Relaxed point defects in CdGeO3 (R-3)

Each is one defect in a periodic cell, named by the atoms that it adds and removes. Nearby atoms may have rearranged, and its site needn't be the most stable one. Unless it was free, the lattice is the bulk crystal's, which may come from another functional.

Ge in place of one O atom (Cd16Ge17O47, charge +4), loosely relaxed in r2SCAN:
80
Lattice="-5.1111 -8.8527 0 -10.2222 0 0 -5.1111 -2.9509 -10.0102" pbc="T T T"
Cd -15.294 -8.85 -9.586
Cd -7.726 -4.479 -9.592
Cd -10.246 -8.913 -9.478
Cd -12.764 -4.403 -9.495
O -17.348 -8.805 -8.731
O -9.685 -4.533 -8.65
O -14.355 -10.548 -8.551
O -12.235 -8.935 -8.572
O -14.421 -7.133 -8.615
O -9.334 -7.125 -8.621
O -11.814 -6.133 -8.567
O -6.681 -6.087 -8.597
O -14.78 -4.503 -8.597
O -6.824 -2.701 -8.649
O -11.778 -2.633 -8.501
O -9.171 -10.695 -8.364
Ge -7.734 -7.311 -7.654
Ge -10.161 -3.058 -7.687
Ge -5.305 -3.047 -7.729
Ge -17.796 -10.144 -7.61
Ge -12.833 -7.42 -7.633
Ge -12.827 -10.333 -7.403
Ge -15.374 -5.959 -7.447
Ge -10.294 -5.935 -7.433
O -11.17 -10.679 -6.468
O -8.324 -8.811 -6.549
O -16.462 -7.153 -6.469
O -8.702 -6.193 -6.459
O -10.813 -4.36 -6.482
O -8.728 -2.783 -6.464
O -13.362 -8.86 -6.411
O -11.34 -7.133 -6.414
O -13.861 -6.332 -6.429
O -5.608 -4.379 -6.443
O -16.559 -10.459 -6.177
Cd -10.286 -8.844 -5.574
Cd -12.753 -4.801 -5.566
Cd -7.635 -4.532 -5.569
Cd -15.322 -8.709 -5.434
Ge -12.897 -2.318 -5.176
Cd -7.74 -7.351 -4.492
Cd -5.295 -3.021 -4.47
Cd -9.908 -2.935 -4.505
Cd -12.731 -7.528 -4.45
O -3.738 -1.336 -4.034
O -11.961 -2.85 -3.663
O -11.633 -9.218 -3.576
O -9.729 -7.478 -3.565
O -11.867 -5.652 -3.588
O -6.679 -5.628 -3.607
O -9.157 -4.746 -3.636
O -4.042 -4.586 -3.586
O -7.214 -3.014 -3.599
O -6.58 -8.951 -3.517
O -14.682 -7.37 -3.5
O -9.225 -1.12 -3.537
Ge -10.238 -5.884 -2.653
Ge -5.104 -5.858 -2.602
Ge -7.674 -1.518 -2.552
Ge -2.454 -1.377 -2.562
Ge -7.683 -4.467 -2.405
Ge -12.78 -4.449 -2.398
Ge -15.283 -8.791 -2.35
Ge -10.35 -8.751 -2.29
O -8.703 -9.128 -1.574
O -3.098 -2.856 -1.58
O -8.721 -5.73 -1.466
O -11.159 -4.637 -1.513
O -13.702 -9.133 -1.365
O -10.866 -7.263 -1.399
O -5.623 -7.291 -1.361
O -13.843 -5.584 -1.394
O -6.089 -4.694 -1.449
O -8.249 -2.94 -1.433
O -6.141 -1.268 -1.387
O -11.251 -1.173 -1.37
Cd -12.869 -7.318 -0.585
Cd -7.659 -7.397 -0.547
Cd -5.096 -3.012 -0.529
Cd -10.22 -2.934 -0.505

Ge in place of one O atom (Cd16Ge17O47, charge +6), loosely relaxed in r2SCAN:
80
Lattice="-5.1111 -8.8527 0 -10.2222 0 0 -5.1111 -2.9509 -10.0102" pbc="T T T"
Cd -15.306 -8.812 -9.553
Cd -7.751 -4.414 -9.577
Cd -10.241 -8.906 -9.498
Cd -12.741 -4.461 -9.531
O -6.809 -2.684 -8.679
O -14.349 -10.517 -8.562
O -12.204 -8.918 -8.577
O -17.373 -8.726 -8.591
O -14.378 -7.116 -8.56
O -9.287 -7.117 -8.593
O -11.753 -6.144 -8.589
O -6.577 -5.967 -8.64
O -14.724 -4.466 -8.599
O -9.677 -4.522 -8.633
O -11.768 -2.626 -8.577
O -9.16 -10.679 -8.424
Ge -7.64 -7.126 -7.763
Ge -5.297 -3.025 -7.764
Ge -17.793 -10.184 -7.671
Ge -10.153 -3.029 -7.695
Ge -12.763 -7.391 -7.622
Ge -12.807 -10.312 -7.426
Ge -15.264 -5.903 -7.417
Ge -10.271 -5.908 -7.421
O -11.17 -10.709 -6.491
O -16.45 -7.126 -6.498
O -8.629 -6.164 -6.477
O -10.834 -4.323 -6.491
O -8.738 -2.732 -6.47
O -13.253 -8.823 -6.402
O -11.277 -7.094 -6.406
O -13.744 -6.22 -6.4
O -5.513 -4.339 -6.419
O -16.506 -10.48 -6.305
O -8.43 -9.312 -6.245
Cd -15.202 -8.658 -5.556
Cd -7.592 -4.397 -5.605
Cd -10.48 -8.876 -5.511
Cd -12.693 -4.634 -5.399
Ge -17.747 -10.171 -4.951
Cd -7.818 -7.131 -4.52
Cd -9.998 -3.041 -4.507
Cd -12.77 -7.419 -4.438
Cd -5.211 -3.115 -4.409
O -12.16 -2.775 -3.959
O -6.802 -9.019 -3.767
O -3.959 -1.382 -3.822
O -11.737 -9.143 -3.558
O -9.721 -7.516 -3.55
O -14.776 -7.447 -3.572
O -6.65 -5.569 -3.644
O -9.152 -4.796 -3.638
O -7.199 -3.018 -3.638
O -9.314 -1.174 -3.619
O -11.833 -5.654 -3.513
O -4.001 -4.702 -3.514
Ge -10.204 -5.928 -2.599
Ge -5.154 -5.948 -2.605
Ge -7.707 -1.537 -2.622
Ge -15.29 -8.862 -2.407
Ge -7.672 -4.464 -2.417
Ge -2.621 -1.552 -2.447
Ge -10.339 -8.81 -2.322
Ge -12.814 -4.646 -2.247
O -8.72 -9.199 -1.482
O -5.738 -7.4 -1.475
O -8.704 -5.714 -1.452
O -8.252 -2.954 -1.469
O -3.101 -3.027 -1.503
O -11.286 -1.258 -1.549
O -13.761 -9.214 -1.416
O -10.808 -7.314 -1.373
O -6.078 -4.751 -1.446
O -11.162 -4.69 -1.427
O -6.16 -1.307 -1.444
O -13.879 -5.796 -1.331
Cd -12.797 -7.5 -0.598
Cd -7.706 -7.387 -0.532
Cd -5.158 -3.028 -0.51
Cd -10.197 -2.924 -0.514

Ge in place of one O atom (Cd16Ge17O47, charge -2), loosely relaxed in r2SCAN:
80
Lattice="-5.1111 -8.8527 0 -10.2222 0 0 -5.1111 -2.9509 -10.0102" pbc="T T T"
Cd -15.322 -8.873 -9.508
Cd -10.19 -8.873 -9.461
Cd -7.617 -4.385 -9.436
Cd -12.781 -4.33 -9.404
O -9.082 -10.551 -8.729
O -14.201 -10.545 -8.66
O -6.645 -6.177 -8.677
O -14.815 -4.559 -8.726
O -11.67 -2.609 -8.663
O -6.633 -2.613 -8.659
O -17.29 -8.831 -8.604
O -12.189 -8.834 -8.611
O -14.37 -7.134 -8.624
O -9.292 -7.085 -8.574
O -9.633 -4.472 -8.636
O -11.756 -6.073 -8.527
Ge -10.125 -2.929 -7.662
Ge -12.789 -7.372 -7.617
Ge -7.665 -7.318 -7.63
Ge -5.099 -3.005 -7.646
Ge -17.758 -10.23 -7.461
Ge -15.354 -5.92 -7.475
Ge -12.751 -10.293 -7.443
Ge -10.191 -5.877 -7.404
O -16.02 -10.452 -6.554
O -5.89 -4.487 -6.622
O -11.261 -10.525 -6.466
O -13.347 -8.798 -6.459
O -16.364 -7.14 -6.48
O -8.591 -6.097 -6.466
O -8.618 -2.747 -6.518
O -8.208 -8.637 -6.448
O -11.242 -7.128 -6.397
O -13.801 -6.283 -6.448
O -10.636 -4.347 -6.446
Ge -13.679 -2.776 -6.013
Cd -10.151 -8.96 -5.5
Cd -15.31 -8.738 -5.477
Cd -12.572 -4.784 -5.47
Cd -7.676 -4.387 -5.454
Cd -10.314 -2.888 -4.601
Cd -12.754 -7.51 -4.504
Cd -7.694 -7.365 -4.54
Cd -5.213 -2.914 -4.339
O -14.747 -7.405 -3.559
O -9.286 -1.206 -3.561
O -11.735 -9.115 -3.512
O -6.653 -9.048 -3.534
O -9.667 -7.41 -3.548
O -11.889 -5.694 -3.505
O -6.748 -5.632 -3.54
O -9.252 -4.606 -3.548
O -7.164 -2.996 -3.532
O -4.118 -4.629 -3.445
O -12.106 -2.965 -3.356
O -4.155 -1.158 -3.4
Ge -10.25 -5.899 -2.598
Ge -5.126 -5.886 -2.559
Ge -7.699 -1.477 -2.544
Ge -2.553 -1.453 -2.496
Ge -15.345 -8.838 -2.394
Ge -7.712 -4.421 -2.366
Ge -10.219 -8.84 -2.311
Ge -12.816 -4.394 -2.323
O -13.75 -9.116 -1.429
O -10.807 -7.324 -1.401
O -5.678 -7.315 -1.438
O -8.729 -5.679 -1.428
O -11.2 -4.732 -1.396
O -6.115 -4.693 -1.395
O -8.248 -2.904 -1.383
O -11.257 -1.186 -1.37
O -6.181 -1.243 -1.359
O -8.617 -9.083 -1.313
O -13.837 -5.655 -1.346
O -3.151 -2.884 -1.321
Cd -12.789 -7.368 -0.515
Cd -7.626 -7.331 -0.495
Cd -10.254 -2.957 -0.54
Cd -5.148 -2.954 -0.455

Ge in place of one O atom (Cd16Ge17O47, charge +3, atomic moments summing to 0.7 μB), loosely relaxed in r2SCAN:
80
Lattice="-5.1111 -8.8527 0 -10.2222 0 0 -5.1111 -2.9509 -10.0102" pbc="T T T"
Cd -15.278 -8.832 -9.565
Cd -10.201 -8.891 -9.492
Cd -12.761 -4.422 -9.524
Cd -7.751 -4.391 -9.503
O -11.764 -2.627 -8.656
O -17.363 -8.729 -8.64
O -14.389 -7.118 -8.558
O -11.765 -6.099 -8.57
O -6.624 -6.018 -8.593
O -14.761 -4.482 -8.596
O -6.777 -2.662 -8.616
O -14.311 -10.517 -8.543
O -12.185 -8.89 -8.544
O -9.312 -7.105 -8.55
O -9.68 -4.465 -8.539
O -9.16 -10.645 -8.436
Ge -17.768 -10.191 -7.683
Ge -7.673 -7.201 -7.684
Ge -5.253 -3.011 -7.697
Ge -12.781 -7.362 -7.609
Ge -10.204 -2.941 -7.598
Ge -12.798 -10.295 -7.379
Ge -15.317 -5.922 -7.414
Ge -10.282 -5.867 -7.378
O -16.337 -10.489 -6.481
O -16.435 -7.169 -6.467
O -11.158 -10.659 -6.432
O -13.3 -8.788 -6.393
O -11.307 -7.075 -6.403
O -13.764 -6.17 -6.407
O -8.663 -6.214 -6.414
O -5.639 -4.383 -6.432
O -10.855 -4.312 -6.421
O -8.727 -2.704 -6.403
O -8.311 -9.123 -6.307
Cd -12.881 -4.388 -5.551
Cd -7.691 -4.45 -5.552
Cd -15.266 -8.788 -5.489
Cd -10.402 -8.803 -5.54
Ge -2.765 -1.698 -5.084
Cd -12.799 -7.345 -4.468
Cd -7.654 -7.31 -4.489
Cd -5.272 -3.1 -4.481
Cd -10.095 -2.986 -4.442
O -6.921 -9.386 -3.979
O -11.743 -9.097 -3.587
O -9.646 -7.505 -3.622
O -14.829 -7.445 -3.557
O -11.812 -5.646 -3.563
O -6.672 -5.608 -3.595
O -9.16 -4.74 -3.611
O -4.03 -4.648 -3.554
O -7.207 -3.015 -3.61
O -4.124 -1.401 -3.611
O -9.283 -1.158 -3.524
O -12.084 -2.993 -3.446
Ge -10.201 -5.947 -2.637
Ge -5.113 -5.871 -2.587
Ge -7.642 -1.509 -2.606
Ge -10.234 -8.876 -2.429
Ge -12.736 -4.465 -2.366
Ge -7.681 -4.446 -2.392
Ge -2.526 -1.518 -2.437
Ge -15.161 -8.799 -2.281
O -8.621 -9.12 -1.484
O -10.727 -7.363 -1.454
O -8.681 -5.722 -1.456
O -6.095 -1.312 -1.478
O -11.215 -1.125 -1.478
O -13.626 -9.122 -1.364
O -5.647 -7.318 -1.394
O -13.818 -5.668 -1.407
O -11.138 -4.737 -1.411
O -6.075 -4.692 -1.437
O -8.254 -2.914 -1.438
O -3.066 -2.932 -1.338
Cd -12.695 -7.32 -0.618
Cd -7.657 -7.369 -0.489
Cd -5.117 -2.995 -0.471
Cd -10.246 -2.929 -0.518

Ge in place of one O atom (Cd16Ge17O47, charge +5, atomic moments summing to 0.7 μB), loosely relaxed in r2SCAN:
80
Lattice="-5.1111 -8.8527 0 -10.2222 0 0 -5.1111 -2.9509 -10.0102" pbc="T T T"
Cd -15.309 -8.831 -9.579
Cd -10.228 -8.902 -9.511
Cd -12.742 -4.441 -9.54
Cd -7.784 -4.412 -9.549
O -6.828 -2.681 -8.665
O -12.208 -8.922 -8.574
O -17.388 -8.751 -8.6
O -14.396 -7.121 -8.585
O -9.302 -7.111 -8.602
O -11.771 -6.137 -8.597
O -6.6 -5.989 -8.647
O -14.737 -4.466 -8.597
O -9.707 -4.498 -8.597
O -11.796 -2.623 -8.583
O -14.376 -10.513 -8.527
O -9.187 -10.665 -8.392
Ge -7.658 -7.153 -7.756
Ge -5.313 -3.029 -7.753
Ge -17.811 -10.194 -7.639
Ge -12.785 -7.391 -7.635
Ge -10.2 -3.005 -7.635
Ge -12.83 -10.312 -7.408
Ge -15.294 -5.917 -7.433
Ge -10.291 -5.903 -7.417
O -11.184 -10.701 -6.48
O -16.451 -7.152 -6.509
O -8.651 -6.199 -6.472
O -10.851 -4.339 -6.455
O -13.299 -8.815 -6.409
O -11.301 -7.105 -6.428
O -13.77 -6.22 -6.42
O -5.591 -4.365 -6.446
O -8.744 -2.737 -6.439
O -16.469 -10.529 -6.314
O -8.363 -9.226 -6.225
Cd -7.646 -4.447 -5.572
Cd -10.446 -8.854 -5.544
Cd -15.257 -8.734 -5.523
Cd -12.803 -4.534 -5.489
Ge -12.8 -1.591 -4.986
Cd -12.783 -7.391 -4.467
Cd -7.721 -7.249 -4.525
Cd -5.235 -3.096 -4.481
Cd -10.022 -3.017 -4.466
O -6.852 -9.215 -3.859
O -12.122 -2.87 -3.694
O -4.04 -1.394 -3.699
O -11.729 -9.125 -3.592
O -14.802 -7.456 -3.575
O -9.679 -7.51 -3.605
O -11.823 -5.637 -3.573
O -6.661 -5.602 -3.626
O -9.143 -4.775 -3.639
O -4.02 -4.669 -3.551
O -7.188 -3.025 -3.631
O -9.283 -1.17 -3.566
Ge -10.203 -5.938 -2.641
Ge -5.128 -5.918 -2.607
Ge -7.656 -1.526 -2.622
Ge -10.266 -8.845 -2.4
Ge -7.669 -4.461 -2.413
Ge -2.542 -1.499 -2.433
Ge -15.208 -8.839 -2.342
Ge -12.779 -4.534 -2.345
O -8.657 -9.145 -1.473
O -8.702 -5.71 -1.462
O -11.151 -4.699 -1.46
O -8.236 -2.933 -1.461
O -6.105 -1.31 -1.482
O -11.225 -1.188 -1.488
O -13.668 -9.161 -1.393
O -5.681 -7.366 -1.441
O -10.767 -7.337 -1.437
O -13.837 -5.725 -1.393
O -6.073 -4.738 -1.444
O -3.065 -2.968 -1.444
Cd -12.736 -7.396 -0.614
Cd -7.679 -7.36 -0.522
Cd -5.132 -3.019 -0.52
Cd -10.204 -2.938 -0.527

Ge in place of one O atom (Cd16Ge17O47, charge -1, atomic moments summing to 0.7 μB), loosely relaxed in r2SCAN:
80
Lattice="-5.1111 -8.8527 0 -10.2222 0 0 -5.1111 -2.9509 -10.0102" pbc="T T T"
Cd -15.313 -8.855 -9.504
Cd -10.206 -8.869 -9.469
Cd -7.619 -4.371 -9.461
Cd -12.784 -4.333 -9.455
O -14.194 -10.522 -8.655
O -9.093 -10.547 -8.711
O -14.802 -4.509 -8.673
O -11.673 -2.606 -8.68
O -17.297 -8.808 -8.615
O -12.188 -8.811 -8.577
O -14.389 -7.103 -8.599
O -9.305 -7.081 -8.564
O -6.655 -6.141 -8.647
O -9.622 -4.453 -8.624
O -6.656 -2.59 -8.633
O -11.762 -6.052 -8.535
Ge -10.12 -2.904 -7.669
Ge -12.803 -7.334 -7.608
Ge -7.68 -7.314 -7.62
Ge -5.122 -2.953 -7.645
Ge -17.738 -10.222 -7.497
Ge -12.746 -10.262 -7.417
Ge -15.373 -5.885 -7.447
Ge -10.206 -5.85 -7.412
O -16.021 -10.428 -6.576
O -5.878 -4.435 -6.578
O -16.388 -7.12 -6.46
O -10.678 -4.313 -6.457
O -8.617 -2.721 -6.503
O -11.221 -10.501 -6.44
O -13.347 -8.766 -6.436
O -8.22 -8.683 -6.447
O -11.278 -7.061 -6.383
O -13.806 -6.215 -6.439
O -8.626 -6.118 -6.447
Ge -13.607 -2.811 -6.06
Cd -10.196 -8.841 -5.518
Cd -15.326 -8.732 -5.478
Cd -7.707 -4.408 -5.463
Cd -12.521 -4.824 -5.364
Cd -10.271 -2.877 -4.591
Cd -12.794 -7.542 -4.472
Cd -7.671 -7.378 -4.523
Cd -5.223 -2.988 -4.368
O -14.768 -7.41 -3.553
O -9.657 -7.436 -3.566
O -7.174 -3.011 -3.551
O -9.273 -1.195 -3.567
O -11.719 -9.143 -3.544
O -6.643 -9.081 -3.548
O -11.894 -5.749 -3.458
O -6.744 -5.635 -3.543
O -4.098 -4.651 -3.452
O -9.259 -4.633 -3.548
O -4.142 -1.217 -3.493
O -12.088 -3.01 -3.372
Ge -10.239 -5.929 -2.582
Ge -5.132 -5.894 -2.553
Ge -7.691 -1.493 -2.56
Ge -2.545 -1.487 -2.532
Ge -10.208 -8.876 -2.359
Ge -15.347 -8.848 -2.388
Ge -7.714 -4.432 -2.371
Ge -12.803 -4.417 -2.297
O -13.736 -9.121 -1.437
O -8.613 -9.115 -1.381
O -10.783 -7.363 -1.414
O -5.688 -7.329 -1.43
O -8.719 -5.695 -1.425
O -11.188 -4.749 -1.375
O -6.113 -4.694 -1.4
O -8.257 -2.912 -1.395
O -6.162 -1.271 -1.397
O -11.256 -1.21 -1.377
O -13.847 -5.663 -1.334
O -3.143 -2.896 -1.335
Cd -12.772 -7.368 -0.531
Cd -7.643 -7.36 -0.496
Cd -10.25 -2.961 -0.514
Cd -5.137 -2.961 -0.456

Ge in place of one Cd atom (Cd15Ge17O48, charge +2), loosely relaxed in r2SCAN:
80
Lattice="-5.1111 -8.8527 0 -10.2222 0 0 -5.1111 -2.9509 -10.0102" pbc="T T T"
Cd -15.329 -8.852 -9.516
Cd -10.216 -8.882 -9.519
Cd -12.796 -4.412 -9.521
Cd -7.638 -4.412 -9.519
O -14.289 -10.563 -8.587
O -17.329 -8.899 -8.589
O -14.37 -7.093 -8.588
O -9.259 -7.117 -8.627
O -11.752 -6.126 -8.628
O -9.642 -4.461 -8.628
O -12.173 -8.942 -8.536
O -6.607 -6.078 -8.535
O -11.873 -2.683 -8.537
O -9.204 -10.553 -8.424
O -14.747 -4.456 -8.429
O -6.701 -2.696 -8.425
Ge -12.76 -7.387 -7.632
Ge -7.663 -7.365 -7.631
Ge -10.233 -2.963 -7.632
Ge -10.218 -5.9 -7.459
Ge -5.108 -2.957 -7.49
Ge -17.878 -10.297 -7.349
Ge -12.803 -10.334 -7.349
Ge -15.31 -5.918 -7.348
O -11.256 -7.134 -6.475
O -8.631 -6.187 -6.474
O -10.77 -4.389 -6.473
O -16.288 -10.605 -6.422
O -13.341 -8.81 -6.421
O -8.223 -8.787 -6.416
O -16.365 -7.152 -6.424
O -13.716 -6.196 -6.419
O -8.722 -2.728 -6.419
O -5.619 -4.325 -6.191
O -3.673 -2.71 -6.184
O -6.035 -1.836 -6.184
Cd -15.332 -8.855 -5.493
Cd -10.23 -8.79 -5.536
Cd -12.716 -4.453 -5.535
Cd -7.715 -4.465 -5.534
Ge -5.103 -2.946 -4.569
Cd -12.798 -7.364 -4.525
Cd -7.662 -7.406 -4.527
Cd -10.193 -2.938 -4.525
O -4.247 -4.387 -3.69
O -6.777 -2.976 -3.691
O -4.292 -1.482 -3.689
O -6.635 -9.108 -3.582
O -11.756 -9.039 -3.59
O -9.667 -7.456 -3.608
O -14.784 -7.4 -3.583
O -6.735 -5.665 -3.588
O -11.841 -5.597 -3.606
O -9.146 -4.651 -3.606
O -12.163 -3.001 -3.592
O -9.235 -1.194 -3.583
Ge -10.219 -5.906 -2.631
Ge -5.144 -5.887 -2.643
Ge -7.628 -1.458 -2.646
Ge -2.549 -1.519 -2.644
Ge -15.329 -8.851 -2.382
Ge -10.289 -8.828 -2.414
Ge -7.648 -4.5 -2.411
Ge -12.72 -4.372 -2.414
O -8.647 -9.139 -1.604
O -13.804 -5.642 -1.605
O -8.205 -2.928 -1.605
O -10.822 -7.314 -1.452
O -8.699 -5.718 -1.452
O -11.139 -4.68 -1.454
O -13.723 -9.134 -1.413
O -5.672 -7.327 -1.411
O -6.061 -4.715 -1.438
O -3.108 -2.898 -1.437
O -11.261 -1.253 -1.413
O -6.155 -1.245 -1.441
Cd -7.683 -7.426 -0.49
Cd -12.808 -7.337 -0.492
Cd -5.108 -2.952 -0.533
Cd -10.168 -2.945 -0.491

Ge in place of one Cd atom (Cd15Ge17O48, charge +1, atomic moments summing to 0.9 μB), loosely relaxed in r2SCAN:
80
Lattice="-5.1111 -8.8527 0 -10.2222 0 0 -5.1111 -2.9509 -10.0102" pbc="T T T"
Cd -15.33 -8.851 -9.507
Cd -10.233 -8.869 -9.486
Cd -12.782 -4.406 -9.487
Cd -7.642 -4.431 -9.489
O -14.293 -10.557 -8.596
O -9.192 -10.552 -8.561
O -17.325 -8.896 -8.595
O -12.218 -8.899 -8.588
O -14.371 -7.099 -8.595
O -9.268 -7.112 -8.595
O -11.742 -6.117 -8.594
O -6.621 -6.134 -8.589
O -14.759 -4.464 -8.559
O -9.643 -4.471 -8.594
O -11.817 -2.669 -8.59
O -6.706 -2.687 -8.561
Ge -12.772 -7.376 -7.625
Ge -7.664 -7.376 -7.625
Ge -10.219 -2.952 -7.625
Ge -5.108 -2.951 -7.558
Ge -17.883 -10.324 -7.405
Ge -12.78 -10.327 -7.405
Ge -15.329 -5.905 -7.404
Ge -10.218 -5.901 -7.414
O -11.251 -7.158 -6.452
O -8.614 -6.17 -6.452
O -10.791 -4.381 -6.454
O -16.278 -10.596 -6.445
O -11.193 -10.594 -6.426
O -13.35 -8.804 -6.447
O -8.231 -8.804 -6.44
O -16.364 -7.163 -6.445
O -13.726 -6.176 -6.437
O -5.67 -4.401 -6.424
O -13.796 -2.712 -6.423
O -8.703 -2.73 -6.439
Cd -15.33 -8.855 -5.52
Cd -10.227 -8.873 -5.536
Cd -12.787 -4.41 -5.537
Cd -7.643 -4.424 -5.536
Cd -12.779 -7.375 -4.543
Cd -7.663 -7.383 -4.543
Cd -10.213 -2.949 -4.543
Ge -5.106 -2.951 -4.276
O -11.747 -9.058 -3.562
O -6.645 -9.094 -3.586
O -9.662 -7.462 -3.595
O -14.769 -7.4 -3.584
O -11.847 -5.603 -3.597
O -6.722 -5.649 -3.56
O -9.144 -4.642 -3.597
O -4.218 -4.439 -3.557
O -12.186 -3 -3.56
O -6.837 -2.975 -3.557
O -4.263 -1.438 -3.559
O -9.239 -1.212 -3.586
Ge -10.218 -5.903 -2.633
Ge -5.136 -5.911 -2.593
Ge -2.531 -1.498 -2.595
Ge -7.653 -1.449 -2.595
Ge -15.329 -8.855 -2.403
Ge -10.273 -8.827 -2.376
Ge -7.66 -4.488 -2.377
Ge -12.724 -4.396 -2.377
O -8.637 -9.126 -1.532
O -13.799 -5.663 -1.532
O -8.219 -2.924 -1.534
O -13.733 -9.123 -1.426
O -10.822 -7.306 -1.448
O -5.676 -7.342 -1.426
O -8.704 -5.724 -1.446
O -11.131 -4.682 -1.447
O -6.068 -4.72 -1.403
O -3.1 -2.903 -1.406
O -11.247 -1.252 -1.427
O -6.156 -1.238 -1.403
Cd -12.806 -7.357 -0.481
Cd -7.667 -7.418 -0.481
Cd -5.109 -2.953 -0.481
Cd -10.181 -2.936 -0.481
